Relaxed crystal structures

TcI3 (Pmmn), relaxed in r2SCAN+rVV10:
{"group": "Pmmn", "origin": 2, "cell": {"a": 6.441, "b": 12.101, "c": 6.994}, "sites": [["Tc", "4f", 0.0227, 0.25, 0.2432], ["I", "2a", 0.25, 0.25, 0.9197], ["I", "2b", 0.25, 0.75, 0.4533], ["I", "4e", 0.25, 0.0877, 0.4043], ["I", "4e", 0.25, 0.5984, 0.9082]]}

KNaAuSb (Pmmn), relaxed in r2SCAN+rVV10:
{"group": "Pmmn", "origin": 2, "cell": {"a": 6.086, "b": 9.823, "c": 7.736}, "sites": [["Au", "4f", 0.0045, 0.25, 0.2826], ["Sb", "2a", 0.25, 0.25, 0.5722], ["Sb", "2b", 0.25, 0.75, -0.005], ["Na", "4e", 0.25, 0.4187, 0.9297], ["K", "4e", 0.25, 0.9336, 0.3876]]}

MoI3 (Pmmn), relaxed in r2SCAN+rVV10:
{"group": "Pmmn", "origin": 2, "cell": {"a": 6.522, "b": 12.36, "c": 7.137}, "sites": [["Mo", "4f", 0.0169, 0.25, 0.246], ["I", "2a", 0.25, 0.25, 0.9212], ["I", "2b", 0.25, 0.75, 0.4432], ["I", "4e", 0.25, 0.0874, 0.4083], ["I", "4e", 0.25, 0.5947, 0.9093]]}

RbKCdSn (Pmmn), relaxed in r2SCAN:
{"group": "Pmmn", "origin": 2, "cell": {"a": 6.593, "b": 11.191, "c": 8.674}, "sites": [["Cd", "4f", 0.0003, 0.25, 0.2585], ["Sn", "2a", 0.25, 0.25, 0.5164], ["Sn", "2b", 0.25, 0.75, -0.001], ["K", "4e", 0.25, 0.4195, 0.8987], ["Rb", "4e", 0.25, 0.9223, 0.3878]]}

KNaPtTe (Pmmn), relaxed in r2SCAN:
{"group": "Pmmn", "origin": 2, "cell": {"a": 6.544, "b": 9.721, "c": 7.119}, "sites": [["Pt", "4f", 0.0367, 0.25, 0.2618], ["Te", "2a", 0.25, 0.25, 0.5829], ["Te", "2b", 0.25, 0.75, -0.0207], ["Na", "4e", 0.25, 0.4175, 0.9625], ["K", "4e", 0.25, 0.9261, 0.4208]]}

Nb2I5Br (Pmmn), relaxed in r2SCAN+rVV10:
{"group": "Pmmn", "origin": 2, "cell": {"a": 6.261, "b": 12.521, "c": 7.166}, "sites": [["Nb", "4f", 0.0363, 0.25, 0.2411], ["I", "2a", 0.25, 0.25, 0.8995], ["Br", "2b", 0.25, 0.75, 0.4745], ["I", "4e", 0.25, 0.0817, 0.4202], ["I", "4e", 0.25, 0.5929, 0.918]]}

V2I5Br (Pmmn), relaxed in r2SCAN+rVV10:
{"group": "Pmmn", "origin": 2, "cell": {"a": 6.468, "b": 12.235, "c": 6.895}, "sites": [["V", "4f", -0.0011, 0.25, 0.2514], ["I", "2a", 0.25, 0.25, 0.9302], ["Br", "2b", 0.25, 0.75, 0.4598], ["I", "4e", 0.25, 0.0941, 0.4135], ["I", "4e", 0.25, 0.5934, 0.9124]]}
